Relaxed crystal structures

Gd3GaO (Pm-3m), relaxed in r2SCAN:
{"group": "Pm-3m", "cell": {"a": 4.755}, "sites": [["Gd", "3c", 0, 0.5, 0.5], ["Ga", "1a", 0, 0, 0], ["O", "1b", 0.5, 0.5, 0.5]]}

Gd3CdO (Pm-3m), relaxed in r2SCAN:
{"group": "Pm-3m", "cell": {"a": 4.842}, "sites": [["Gd", "3c", 0, 0.5, 0.5], ["Cd", "1a", 0, 0, 0], ["O", "1b", 0.5, 0.5, 0.5]]}

Gd3TlO (Pm-3m), relaxed in r2SCAN:
{"group": "Pm-3m", "cell": {"a": 4.835}, "sites": [["Gd", "3c", 0, 0.5, 0.5], ["Tl", "1a", 0, 0, 0], ["O", "1b", 0.5, 0.5, 0.5]]}

Gd3ZnO (Pm-3m), relaxed in r2SCAN:
{"group": "Pm-3m", "cell": {"a": 4.776}, "sites": [["Gd", "3c", 0, 0.5, 0.5], ["Zn", "1a", 0, 0, 0], ["O", "1b", 0.5, 0.5, 0.5]]}
